Relaxed surfaces of HfSBr (R3m)

Miller indices refer to the conventional cell with roughly a = 3.5 Å, c = 18.8 Å. A slab's termination, or an adsorbate's site, needn't be the most stable one. Unless it was free, the lattice is the bulk crystal's, which may come from another functional.

A (0001) slab (2 Br, 2 Hf and 2 S atoms, net moment 1.5 μB), relaxed in r2SCAN+rVV10 with the first 2 atoms held:
6
Lattice="3.5263 0 0 -1.7632 3.0539 0 0 0 24.8156" pbc="T T F"
S 0 0 10.849
Br 0 2.036 13.967
Br 0 0 7.496
Hf 0 2.036 9.394
Hf 1.763 1.018 15.861
S 0 2.036 17.312
